Relaxed structures: Fm-3m TiC(100) on Pm-3m PbTiO3(100)

8 cells of TiC(100) on 5 of PbTiO3(100), with [010] along [012]; the film is strained by +1.6% and +1.6% in the plane and −0.5% along its normal. The learned potential PET-MAD placed the film on the substrate, for up to three pairs of terminations. DFT then relaxed up to 6 Å on each side of the interface, with the rest of the substrate held and the rest of the film rigid, and the same atoms of each slab alone.

The interface (48 C, 75 O, 25 Pb and 73 Ti atoms), relaxed in r2SCAN+rVV10:
221
Lattice="3.9296 7.8592 0 -7.8592 3.9296 0 0 0 44.8" pbc="T T F"
O -2.101 1.958 7.057
Pb -7.421 3.977 7.072
Pb -3.491 3.977 7.072
Pb 0.438 3.977 7.072
O -6.03 5.888 7.057
O -2.101 5.888 7.057
O 1.829 5.888 7.057
Pb -3.491 7.907 7.072
Pb 0.438 7.907 7.072
O -2.101 9.817 7.057
Ti -1.837 1.986 8.932
O -6.017 3.921 8.94
O -2.087 3.921 8.94
O 1.842 3.921 8.94
Ti -5.766 5.916 8.932
Ti -1.837 5.916 8.932
Ti 2.093 5.916 8.932
O -2.087 7.851 8.94
O 1.842 7.851 8.94
Ti -1.837 9.846 8.932
O -0.039 1.934 8.979
O -3.969 5.864 8.979
O -0.039 5.864 8.979
O -3.969 9.793 8.979
O -0.039 9.793 8.979
O -2.051 1.951 10.954
Pb -7.649 3.962 10.986
Pb -3.72 3.962 10.986
Pb 0.21 3.962 10.986
O -5.981 5.88 10.954
O -2.051 5.88 10.954
O 1.879 5.88 10.954
Pb -3.72 7.891 10.986
Pb 0.21 7.891 10.986
O -2.051 9.81 10.954
O -3.93 1.965 12.915
Ti -1.965 1.965 12.915
O 0 1.965 12.915
O -5.894 3.93 12.915
O -1.965 3.93 12.915
O 1.965 3.93 12.915
Ti -5.894 5.894 12.915
O -3.93 5.894 12.915
Ti -1.965 5.894 12.915
O 0 5.894 12.915
Ti 1.965 5.894 12.915
O -1.965 7.859 12.915
O 1.965 7.859 12.915
O -3.93 9.824 12.915
Ti -1.965 9.824 12.915
Pb 0 0 14.879
O -1.965 1.965 14.879
Pb -3.93 3.93 14.879
Pb 0 3.93 14.879
O -5.894 5.894 14.879
O -1.965 5.894 14.879
O 1.965 5.894 14.879
Pb -3.93 7.859 14.879
Pb 0 7.859 14.879
O -1.965 9.824 14.879
O -3.93 1.965 16.844
Ti -1.965 1.965 16.844
O 0 1.965 16.844
O -5.894 3.93 16.844
O -1.965 3.93 16.844
O 1.965 3.93 16.844
Ti -5.894 5.894 16.844
O -3.93 5.894 16.844
Ti -1.965 5.894 16.844
O 0 5.894 16.844
Ti 1.965 5.894 16.844
O -1.965 7.859 16.844
O 1.965 7.859 16.844
O -3.93 9.824 16.844
Ti -1.965 9.824 16.844
Pb 0 0 18.809
O -1.965 1.965 18.809
Pb -3.93 3.93 18.809
Pb 0 3.93 18.809
O -5.894 5.894 18.809
O -1.965 5.894 18.809
O 1.965 5.894 18.809
Pb -3.93 7.859 18.809
Pb 0 7.859 18.809
O -1.965 9.824 18.809
O 0.045 1.973 20.705
O -5.846 3.943 20.714
O -3.889 5.872 20.716
O -0.027 5.855 20.652
O 2.032 7.815 20.712
O -5.809 7.877 20.717
O -1.952 7.892 20.738
Ti -2.029 1.93 20.795
O -3.89 1.967 20.787
Ti -5.871 5.895 20.754
Ti -1.964 5.935 20.794
Ti 1.844 5.902 20.773
Ti -1.968 9.783 20.761
O -1.961 3.914 20.913
O -3.897 9.84 20.891
Pb 0 0.007 22.396
Pb 0.01 3.776 22.565
Pb -3.989 3.95 22.658
O -5.781 5.96 22.742
Pb -4.021 7.821 22.674
O -1.729 1.668 22.751
O 1.578 5.776 22.76
O -2.041 6.143 22.777
O -1.809 10.052 22.788
Pb -0.186 8.081 23.449
O -1.835 3.834 24.04
O -4.144 9.889 24.009
Ti -2.018 5.45 24.578
Ti 1.787 5.761 24.648
Ti -2.531 10.219 24.589
Ti -1.471 1.704 24.739
O 0.228 2.755 24.921
O -6.48 4.24 24.941
O -3.908 5.457 24.904
Ti -5.775 6.053 24.933
O -0.255 6.069 24.88
O 2.07 7.587 24.934
O -5.249 7.932 24.895
O -3.142 2.053 25.096
O -1.749 8.667 25.059
Ti 0.1 3.215 26.942
C -1.805 4.279 26.93
C -3.699 10.097 26.925
C -0.905 1.344 26.974
Ti -6.657 4.133 27.022
Ti -3.716 5.234 27.027
C 1.247 5.278 26.961
C -5.737 6.153 26.981
Ti -4.741 8.175 26.971
Ti -2.907 2.287 27.083
C -4.791 3.195 27.08
Ti -0.712 6.214 27.067
C -2.735 7.103 27.052
Ti 2.139 7.286 27.062
Ti -1.765 9.033 27.084
C 0.174 8.136 27.154
C 0.173 3.245 29.107
C -6.712 4.227 29.146
Ti 1.18 5.207 29.135
Ti -5.731 6.189 29.13
C -4.739 8.15 29.117
Ti -0.814 1.298 29.15
C -2.785 2.284 29.191
Ti -4.744 3.247 29.192
Ti -1.782 4.238 29.162
C -3.762 5.208 29.155
C -0.78 6.169 29.172
Ti -2.776 7.162 29.173
C 2.166 7.186 29.164
Ti 0.175 8.155 29.214
C -1.804 9.11 29.2
Ti -3.747 10.116 29.163
C -0.803 1.287 31.301
Ti -2.762 2.267 31.314
C -4.744 3.246 31.316
Ti 0.183 3.24 31.299
Ti -6.702 4.234 31.304
C -1.784 4.228 31.297
Ti -3.757 5.217 31.303
C 1.17 5.202 31.295
C -5.725 6.194 31.295
Ti -0.8 6.181 31.306
C -2.776 7.162 31.309
Ti 2.148 7.171 31.305
Ti -4.747 8.152 31.3
C 0.182 8.151 31.324
Ti -1.796 9.138 31.314
C -3.755 10.118 31.296
Ti -0.806 1.28 33.451
C -2.769 2.26 33.458
Ti -4.736 3.245 33.451
C 0.179 3.242 33.458
C -6.698 4.224 33.458
Ti -1.789 4.227 33.451
C -3.751 5.207 33.458
Ti 1.159 5.21 33.451
Ti -5.718 6.192 33.451
C -0.804 6.189 33.458
Ti -2.771 7.174 33.451
C 2.143 7.172 33.458
C -4.733 8.154 33.458
Ti 0.176 8.157 33.451
C -1.786 9.136 33.458
Ti -3.753 10.122 33.451
C -0.806 1.278 35.597
Ti -2.771 2.262 35.584
C -4.735 3.242 35.597
Ti 0.177 3.245 35.584
Ti -6.7 4.227 35.584
C -1.788 4.225 35.597
Ti -3.753 5.209 35.584
C 1.159 5.207 35.597
C -5.718 6.19 35.597
Ti -0.806 6.192 35.584
C -2.771 7.172 35.597
Ti 2.142 7.174 35.584
Ti -4.735 8.157 35.584
C 0.177 8.154 35.597
Ti -1.788 9.139 35.584
C -3.753 10.119 35.597
Ti -0.806 1.279 37.656
Ti -4.735 3.243 37.656
Ti -1.788 4.226 37.656
Ti 1.159 5.208 37.656
Ti -5.718 6.191 37.656
Ti -2.771 7.173 37.656
Ti 0.177 8.155 37.656
Ti -3.753 10.12 37.656
C -2.77 2.261 37.751
C 0.177 3.244 37.751
C -6.699 4.226 37.751
C -3.752 5.208 37.751
C -0.805 6.191 37.751
C 2.142 7.173 37.751
C -4.734 8.155 37.751
C -1.787 9.138 37.751

The strained slab of Fm-3m TiC(100) alone (48 C and 48 Ti atoms), relaxed in r2SCAN+rVV10:
96
Lattice="3.9296 7.8592 0 -7.8592 3.9296 0 0 0 24" pbc="T T F"
C -0.794 1.287 6.635
C -4.723 3.252 6.635
C -1.776 4.234 6.635
C 1.171 5.217 6.635
C -5.706 6.199 6.634
C -2.759 7.181 6.635
C 0.189 8.164 6.635
C -3.741 10.129 6.635
Ti -2.759 2.27 6.724
Ti 0.189 3.252 6.724
Ti -6.688 4.234 6.724
Ti -3.741 5.217 6.724
Ti -0.794 6.199 6.724
Ti 2.153 7.182 6.724
Ti -4.724 8.164 6.724
Ti -1.776 9.146 6.724
Ti -0.794 1.287 8.797
C -2.759 2.269 8.778
Ti -4.724 3.252 8.797
C 0.189 3.252 8.778
C -6.688 4.234 8.778
Ti -1.776 4.234 8.797
C -3.741 5.217 8.778
Ti 1.171 5.217 8.797
Ti -5.706 6.199 8.797
C -0.794 6.199 8.778
Ti -2.759 7.182 8.797
C 2.154 7.181 8.778
C -4.723 8.164 8.778
Ti 0.188 8.164 8.797
C -1.776 9.146 8.778
Ti -3.741 10.129 8.797
C -0.794 1.287 10.92
Ti -2.759 2.269 10.932
C -4.723 3.252 10.92
Ti 0.189 3.252 10.933
Ti -6.688 4.234 10.933
C -1.776 4.234 10.92
Ti -3.741 5.217 10.933
C 1.171 5.216 10.92
C -5.706 6.199 10.92
Ti -0.794 6.199 10.932
C -2.759 7.181 10.92
Ti 2.153 7.182 10.932
Ti -4.723 8.164 10.933
C 0.189 8.164 10.92
Ti -1.776 9.146 10.932
C -3.741 10.128 10.92
Ti -0.794 1.288 13.073
C -2.757 2.268 13.079
Ti -4.724 3.253 13.073
C 0.19 3.25 13.079
C -6.687 4.233 13.079
Ti -1.777 4.235 13.073
C -3.739 5.215 13.079
Ti 1.17 5.218 13.073
Ti -5.706 6.2 13.073
C -0.792 6.197 13.079
Ti -2.759 7.183 13.073
C 2.155 7.18 13.079
C -4.722 8.162 13.079
Ti 0.188 8.165 13.073
C -1.775 9.145 13.079
Ti -3.742 10.13 13.073
C -0.794 1.286 15.218
Ti -2.759 2.27 15.205
C -4.724 3.251 15.218
Ti 0.188 3.253 15.205
Ti -6.688 4.235 15.205
C -1.777 4.233 15.218
Ti -3.741 5.218 15.205
C 1.171 5.215 15.218
C -5.706 6.198 15.218
Ti -0.794 6.2 15.205
C -2.759 7.18 15.218
Ti 2.153 7.182 15.205
Ti -4.724 8.165 15.205
C 0.188 8.162 15.218
Ti -1.776 9.147 15.205
C -3.741 10.127 15.218
Ti -0.794 1.287 17.278
Ti -4.724 3.252 17.278
Ti -1.776 4.234 17.278
Ti 1.171 5.216 17.278
Ti -5.706 6.199 17.278
Ti -2.759 7.181 17.278
Ti 0.188 8.164 17.278
Ti -3.741 10.128 17.278
C -2.758 2.269 17.372
C 0.189 3.252 17.372
C -6.688 4.234 17.372
C -3.74 5.216 17.372
C -0.793 6.199 17.372
C 2.154 7.181 17.372
C -4.723 8.164 17.372
C -1.776 9.146 17.372

The interface (48 C, 75 O, 25 Pb and 73 Ti atoms), relaxed in r2SCAN+rVV10:
221
Lattice="3.9296 7.8592 0 -7.8592 3.9296 0 0 0 44.8" pbc="T T F"
O -3.872 2.022 6.762
O 0.057 2.022 6.762
O -5.832 3.98 6.766
O -1.902 3.98 6.766
O -3.872 5.951 6.762
O 0.057 5.951 6.762
O -5.832 7.91 6.766
O -1.902 7.91 6.766
O 2.028 7.91 6.766
O -3.872 9.881 6.762
Ti -2.044 1.895 6.906
Ti -5.974 5.824 6.906
Ti -2.044 5.824 6.906
Ti 1.885 5.824 6.906
Ti -2.044 9.754 6.906
Pb -4.052 3.829 8.598
Pb -0.123 3.828 8.598
Pb -4.052 7.758 8.598
Pb -0.123 7.758 8.598
Pb 3.807 7.758 8.598
O -1.912 2.011 8.73
O -5.841 5.941 8.73
O -1.912 5.941 8.73
O 2.018 5.941 8.73
O -1.912 9.871 8.73
O -3.887 2.012 10.729
O 0.042 2.012 10.729
O -5.838 3.965 10.73
O -1.908 3.965 10.73
O -3.887 5.941 10.729
O 0.043 5.941 10.729
O -5.838 7.894 10.73
O -1.908 7.894 10.73
O 2.021 7.894 10.73
O -3.887 9.871 10.729
Ti -2.035 1.903 10.751
Ti -5.965 5.833 10.751
Ti -2.035 5.833 10.751
Ti 1.895 5.833 10.751
Ti -2.035 9.762 10.751
Pb 0 0 12.671
O -1.965 1.965 12.671
Pb -3.93 3.93 12.671
Pb 0 3.93 12.671
O -5.894 5.894 12.671
O -1.965 5.894 12.671
O 1.965 5.894 12.671
Pb -3.93 7.859 12.671
Pb 0 7.859 12.671
O -1.965 9.824 12.671
O -3.93 1.965 14.636
Ti -1.965 1.965 14.636
O 0 1.965 14.636
O -5.894 3.93 14.636
O -1.965 3.93 14.636
O 1.965 3.93 14.636
Ti -5.894 5.894 14.636
O -3.93 5.894 14.636
Ti -1.965 5.894 14.636
O 0 5.894 14.636
Ti 1.965 5.894 14.636
O -1.965 7.859 14.636
O 1.965 7.859 14.636
O -3.93 9.824 14.636
Ti -1.965 9.824 14.636
Pb 0 0 16.601
O -1.965 1.965 16.601
Pb -3.93 3.93 16.601
Pb 0 3.93 16.601
O -5.894 5.894 16.601
O -1.965 5.894 16.601
O 1.965 5.894 16.601
Pb -3.93 7.859 16.601
Pb 0 7.859 16.601
O -1.965 9.824 16.601
O -3.93 1.965 18.566
Ti -1.965 1.965 18.566
O 0 1.965 18.566
O -5.894 3.93 18.566
O -1.965 3.93 18.566
O 1.965 3.93 18.566
Ti -5.894 5.894 18.566
O -3.93 5.894 18.566
Ti -1.965 5.894 18.566
O 0 5.894 18.566
Ti 1.965 5.894 18.566
O -1.965 7.859 18.566
O 1.965 7.859 18.566
O -3.93 9.824 18.566
Ti -1.965 9.824 18.566
O -1.919 1.93 20.549
Pb -4.148 3.985 20.517
Pb -0.061 4.059 20.507
O -5.846 5.842 20.533
O -1.891 5.869 20.515
O 2.022 5.935 20.504
Pb -0.23 7.783 20.532
O -1.886 9.914 20.542
Pb -3.98 11.666 20.455
Pb -4.134 7.81 20.585
Ti -1.979 1.946 22.333
O 0.024 5.94 22.419
O -5.835 7.866 22.358
O -3.93 5.893 22.54
O -1.853 7.852 22.476
O -3.911 9.821 22.493
O 0 1.901 22.637
O -1.906 3.878 22.584
Ti -2.089 5.824 22.599
Ti -5.972 5.942 22.642
Ti 1.851 5.924 22.577
Ti -2.092 9.773 22.571
O -3.804 2.009 22.653
O -5.809 3.969 22.662
O 2.034 7.89 22.697
Pb -4.113 3.664 24.329
Pb -0.18 0.104 24.43
O 1.971 5.722 24.412
O -1.842 5.902 24.413
Pb -0.392 7.735 24.428
O -1.793 9.764 24.392
O -5.925 6.247 24.516
Pb -0.164 3.881 24.565
Pb -4.341 7.961 24.6
O -1.422 1.927 25.168
Ti -1.298 1.866 27.083
C -3.25 2.849 27.32
C -0.244 3.842 27.253
C -7.118 4.758 27.301
C -4.167 5.777 27.349
C 1.709 7.72 27.317
C -5.134 8.7 27.331
Ti -2.225 4.849 27.399
Ti 0.768 5.79 27.422
Ti -6.12 6.713 27.359
C -1.22 6.792 27.357
C -2.219 9.699 27.402
Ti -5.165 3.796 27.474
Ti -3.181 7.753 27.478
Ti -0.269 8.727 27.466
Ti -4.164 10.682 27.454
C -6.159 6.749 29.447
C -1.234 1.859 29.476
Ti -3.163 2.826 29.484
C -5.163 3.818 29.495
Ti -0.26 3.784 29.452
Ti -7.158 4.819 29.475
C -2.203 4.791 29.458
Ti -4.183 5.774 29.502
C 0.742 5.769 29.464
Ti -1.216 6.754 29.51
C -3.197 7.738 29.503
Ti 1.733 7.773 29.483
Ti -5.172 8.712 29.498
C -0.233 8.729 29.495
Ti -2.215 9.714 29.532
C -4.186 10.7 29.486
Ti -1.229 1.853 31.624
C -3.193 2.835 31.624
Ti -5.159 3.818 31.631
C -0.247 3.812 31.614
C -7.129 4.798 31.622
Ti -2.208 4.791 31.631
C -4.18 5.775 31.621
Ti 0.736 5.773 31.624
Ti -6.152 6.759 31.629
C -1.226 6.756 31.622
Ti -3.199 7.739 31.637
C 1.717 7.742 31.623
C -5.166 8.721 31.618
Ti -0.24 8.726 31.639
C -2.214 9.709 31.63
Ti -4.184 10.697 31.636
C -1.23 1.847 33.779
Ti -3.197 2.832 33.773
C -5.16 3.811 33.779
Ti -0.25 3.814 33.773
Ti -7.127 4.796 33.773
C -2.212 4.794 33.779
Ti -4.179 5.779 33.773
C 0.735 5.776 33.779
C -6.142 6.758 33.779
Ti -1.232 6.761 33.773
C -3.195 7.741 33.779
Ti 1.715 7.744 33.773
Ti -5.162 8.726 33.773
C -0.248 8.723 33.779
Ti -2.215 9.708 33.773
C -4.177 10.688 33.779
Ti -1.232 1.849 35.905
C -3.197 2.829 35.918
Ti -5.161 3.814 35.905
C -0.249 3.812 35.918
C -7.126 4.794 35.918
Ti -2.214 4.796 35.905
C -4.179 5.776 35.918
Ti 0.733 5.779 35.905
Ti -6.144 6.761 35.905
C -1.232 6.759 35.918
Ti -3.196 7.743 35.905
C 1.715 7.741 35.918
C -5.161 8.724 35.918
Ti -0.249 8.726 35.905
C -2.214 9.706 35.918
Ti -4.179 10.691 35.905
Ti -3.197 2.83 37.978
Ti -0.249 3.813 37.978
Ti -7.126 4.795 37.978
Ti -4.179 5.777 37.978
Ti -1.232 6.76 37.978
Ti 1.715 7.742 37.978
Ti -5.161 8.725 37.978
Ti -2.214 9.707 37.978
C -1.231 1.848 38.072
C -5.161 3.813 38.072
C -2.213 4.795 38.072
C 0.734 5.777 38.072
C -6.143 6.76 38.072
C -3.196 7.742 38.072
C -0.249 8.725 38.072
C -4.178 10.69 38.072
